Relaxed structures: amorphous SiO2/HfO2 with an oxide layer of 75% La and 25% Sr

Each slab has the added oxide between SiO2 below and HfO2 above. Learned potentials melted, quenched and relaxed it. DFT then relaxed only its middle, for up to 12 steps.

A slab (Hf24La6O107Si24Sr2), relaxed in r2SCAN:
163
Lattice="10.5 0 0 0 10.5 0 0 0 29" pbc="T T F"
O 4.651 5.591 5.047
O 7.371 4.934 5.075
O 1.428 1.684 5.322
O 9.384 2.866 5.317
O 2.756 3.813 5.283
O 6.246 7.569 5.262
O 9.777 0.232 5.587
Si 6.162 5.963 5.564
O 4.251 1.66 5.749
Si 10.389 1.69 5.891
O 6.855 2.518 5.927
Si 8.045 3.649 5.904
Si 3.29 5.213 5.866
O 2.093 6.323 5.878
O 6.211 10.37 5.888
Si 2.782 2.344 5.971
O 8.3 8.687 6.035
O 0.492 8.458 6.225
Si 6.706 8.83 6.208
Si 5.757 1.38 6.362
Si 9.676 9.382 6.471
Si 1.117 7.121 6.917
O 6.214 5.723 7.17
O 8.59 4.231 7.343
O 3.717 4.89 7.396
O 10.267 6.33 7.403
O 10.495 1.789 7.522
O 2.528 2.356 7.59
O 6.161 8.542 7.705
O 5.701 1.542 7.975
O 9.468 9.701 8.041
O 0.676 4.146 8.207
Si 9.78 4.975 8.169
Si 5.046 5.304 8.202
O 2.06 7.514 8.188
Si 1.121 2.605 8.364
O 4.07 9.101 8.966
O 5.524 4.063 9.096
O 4.575 6.727 9.08
Si 5.558 8.472 9.159
Si 5.473 2.414 9.35
Si 3.174 7.79 9.267
O 9.226 5.363 9.626
Si 9.679 9.463 9.615
O 1.425 2.124 9.857
O 0.734 9.754 9.903
O 9.399 7.951 10.108
O 6.805 2.072 10.193
O 4.101 2.177 10.152
O 8.656 10.495 10.317
O 6.336 8.552 10.468
O 2.555 7.983 10.721
Si 9.339 6.49 10.826
Si 2.676 1.77 10.897
Si 7.928 1.238 11.049
O 2.816 0.149 11.077
Si 1.782 9.412 11.104
O 8.961 2.331 11.586
O 0.161 6.138 11.71
O 8.057 6.401 11.776
O 7.104 0.566 12.293
O 2.293 2.466 12.273
O 1.026 9.227 12.467
La 7.485 4.264 12.665
Sr 7.181 8.561 12.725
O 5.662 2.538 13.238
Si 0.251 5.728 13.312
La 10.424 2.098 13.472
O 9.634 4.568 13.641
O 5.756 5.327 13.57
Si 6.749 1.466 13.663
O 1.649 5.101 13.808
O 9.295 10.256 13.942
Sr 3.662 3.685 13.991
O 8.056 2.251 14.237
O 0.086 7.107 14.211
O 5.273 7.883 14.16
Hf 0.552 9.158 14.41
O 1.454 0.604 14.627
O 6.473 0.344 14.786
Si 5.409 6.37 14.753
O 4.064 5.798 15.428
O 2.225 8.667 15.449
La 4.672 9.532 15.75
Hf 8.459 0.129 15.773
La 1.968 6.428 15.84
O 6.619 6.356 15.884
O 9.955 1.661 16.063
O 7.091 8.864 16.167
O 9.946 9.293 16.152
O 2.429 2.922 16.313
Hf 1.519 1.167 16.507
Si 7.269 7.438 16.924
O 3.232 0.21 17.302
La 9.671 3.745 17.346
O 8.822 7.163 17.371
O 4.088 8.03 17.49
O 1.249 5.104 17.796
O 5.587 1.648 17.855
O 7.752 4.81 17.904
O 0.981 7.685 17.867
O 8.32 10.292 17.881
O 4.55 4.325 18.11
O 0.884 10.282 18.084
Hf 9.778 8.885 18.208
Hf 2.671 3.666 18.32
Hf 2.535 8.92 18.277
O 0.847 2.405 18.355
O 6.67 7.326 18.472
O 8.248 2.416 18.567
Hf 6.374 3.433 18.598
La 4.599 6.44 19.313
Hf 4.682 0.956 19.499
Hf 8.152 6.117 19.46
Hf 0.977 6.301 19.546
Hf 7.826 0.786 19.579
O 2.996 2.159 19.625
Hf 1.202 0.985 19.692
O 9.699 7.54 19.771
O 2.59 7.556 19.783
O 9.803 4.931 19.87
O 2.555 4.895 19.988
O 6.179 10.101 19.991
O 2.804 10.173 19.975
O 9.769 10.431 20.03
O 6.441 4.986 20.064
O 6.17 2.221 20.191
O 1.012 0.845 21.7
O 4.506 0.844 21.694
O 8.015 0.847 21.692
O 1.012 6.094 21.696
O 4.51 6.095 21.696
O 8.013 6.098 21.693
O 1.01 3.572 21.89
O 4.507 3.573 21.885
O 8.009 3.575 21.886
O 1.013 8.821 21.887
O 4.508 8.823 21.892
O 8.012 8.827 21.888
Hf 2.759 4.693 22.181
Hf 6.259 4.692 22.179
Hf 9.759 4.692 22.179
Hf 2.76 9.941 22.185
Hf 6.26 9.94 22.179
Hf 9.763 9.943 22.18
Hf 1.01 2.108 23.281
Hf 4.508 2.107 23.275
Hf 8.01 2.106 23.274
Hf 1.01 7.357 23.279
Hf 4.51 7.356 23.28
Hf 8.011 7.359 23.276
O 6.261 0.817 23.645
O 6.261 6.067 23.648
O 9.761 6.069 23.648
O 2.761 0.818 23.654
O 9.76 0.817 23.651
O 2.76 3.259 23.707
O 6.257 3.256 23.701
O 9.758 3.258 23.705
O 2.76 6.067 23.651
O 2.759 8.508 23.712
O 6.26 8.508 23.704
O 9.761 8.51 23.705

A slab (Hf24La6O107Si24Sr2), relaxed in r2SCAN:
163
Lattice="10.5 0 0 0 10.5 0 0 0 30" pbc="T T F"
O 0.847 8.879 5.343
O 0.932 1.259 5.559
O 0.265 6.257 5.67
O 2.784 7.264 5.685
Si 1.23 7.497 6.113
Si 0.783 10.255 6.194
O 1.045 3.868 6.263
O 8.918 4.305 6.332
O 5.348 8.243 6.295
O 4.71 5.647 6.423
Si 4.135 7.156 6.542
Si 10.377 4.962 6.577
Si 1.398 2.364 6.688
O 9.794 10.191 6.79
O 8.168 1.87 6.913
O 2.973 2.084 6.989
O 4.761 0.127 7.079
O 6.418 3.913 7.11
O 2.071 10.156 7.212
Si 7.937 3.423 7.287
O 7.31 9.97 7.295
Si 5.804 9.42 7.363
Si 8.584 0.428 7.537
Si 3.33 0.616 7.619
Si 5.347 4.935 7.739
O 1.03 7.616 7.742
O 0.608 2.029 8.069
O 10.328 5.417 8.139
O 3.703 7.353 8.101
O 4.253 4.157 8.648
O 5.888 6.121 8.761
O 8.192 3.64 8.86
Si 0.256 6.779 8.908
O 5.713 8.797 8.867
O 9.165 0.664 9.059
O 3.46 0.611 9.226
Si 4.938 7.411 9.157
Si 0.009 1.477 9.472
O 9.465 7.545 9.534
O 1.448 6.48 9.996
Si 3.944 3.738 10.15
O 1.115 0.67 10.327
O 2.683 2.804 10.291
O 10.071 2.701 10.418
Si 8.593 3.333 10.366
Si 2.667 1.132 10.552
O 4.134 7.227 10.566
O 7.475 2.327 10.939
Si 8.666 7.745 10.972
Si 2.529 7.082 11.076
O 8.661 4.707 11.198
O 7.207 7.195 11.205
O 4.83 4.112 11.341
O 8.827 9.31 11.496
O 2.115 8.477 11.693
O 3.35 0.835 11.935
O 9.749 6.967 11.991
O 2.701 5.924 12.23
O 6.584 0.175 12.371
Si 9.48 5.413 12.429
Si 7.245 1.754 12.451
O 0.402 4.698 12.692
La 6.31 5.452 12.827
Si 8.07 10.028 12.783
O 8.691 1.074 12.957
La 4.267 9.313 13.083
O 6.536 2.857 13.306
Si 1.724 5.409 13.454
La 0.383 8.774 13.464
O 8.511 5.315 13.678
Sr 4.176 2.593 13.887
O 5.641 7.447 14.146
O 8.337 9.122 14.052
O 2.323 4.241 14.348
O 1.094 6.62 14.321
O 2.397 9.041 14.348
O 4.584 0.295 14.657
O 5.215 5.016 14.896
Sr 10.06 3.933 15.184
Si 5.168 6.559 15.447
O 3.622 6.835 15.843
O 0.072 8.74 15.91
Hf 2.008 8.082 16.112
O 3.92 2.366 16.314
La 8.178 8.164 16.39
Hf 4.293 0.477 16.61
O 8.862 5.936 16.568
La 3.103 4.469 16.794
O 6.086 6.821 16.774
O 1.082 3.381 16.957
O 8.853 3.305 17.099
O 2.688 9.735 17.059
O 6.126 10.127 17.058
O 1.55 6.708 17.543
Si 8.508 4.765 17.597
O 7.223 4.936 18.559
La 0.715 10.111 18.649
O 4.551 0.843 18.74
Hf 0.352 3.019 18.719
O 4.408 5.181 18.719
O 7.319 8.191 18.723
O 9.677 1.322 18.789
O 9.661 4.882 18.883
O 9.98 8.07 18.9
O 4.69 8.216 18.932
Hf 5.96 6.52 18.981
Hf 5.937 9.827 19.011
O 1.831 1.746 19.305
Hf 0.649 6.355 19.26
O 1.71 4.486 19.43
O 2.303 9.83 20.244
O 7.464 10.218 20.24
Hf 3.435 1.174 20.352
Hf 3.428 4.882 20.421
O 2.197 6.775 20.434
Hf 8.641 8.26 20.41
Hf 8.631 1.354 20.515
O 7.404 2.936 20.517
Hf 8.34 4.668 20.559
O 7.352 6.488 20.578
Hf 3.498 8.295 20.552
O 4.171 3.037 20.846
O 9.956 3.088 20.876
O 4.737 6.488 20.925
O 4.776 9.996 20.948
O 9.887 9.983 20.924
O 9.896 6.515 20.968
O 3.509 1.277 22.583
O 8.756 1.275 22.579
O 3.504 4.769 22.585
O 8.753 4.769 22.587
O 3.507 8.268 22.586
O 8.755 8.266 22.585
O 0.781 1.272 22.78
O 6.032 1.27 22.775
O 0.779 4.771 22.788
O 6.03 4.769 22.782
O 0.781 8.268 22.783
O 6.031 8.269 22.78
Hf 4.915 3.019 23.068
Hf 10.166 3.02 23.072
Hf 4.916 6.518 23.069
Hf 10.166 6.52 23.075
Hf 4.919 10.02 23.069
Hf 10.169 10.02 23.067
Hf 2.253 1.271 24.167
Hf 7.503 1.271 24.164
Hf 2.252 4.769 24.172
Hf 7.501 4.768 24.17
Hf 2.252 8.268 24.17
Hf 7.501 8.268 24.168
O 3.544 3.019 24.541
O 8.795 3.019 24.544
O 3.543 6.519 24.54
O 8.793 6.52 24.545
O 3.546 10.022 24.539
O 8.795 10.022 24.534
O 1.104 3.018 24.599
O 6.354 3.018 24.593
O 1.103 6.522 24.603
O 6.353 6.52 24.596
O 1.106 10.021 24.593
O 6.356 10.022 24.593
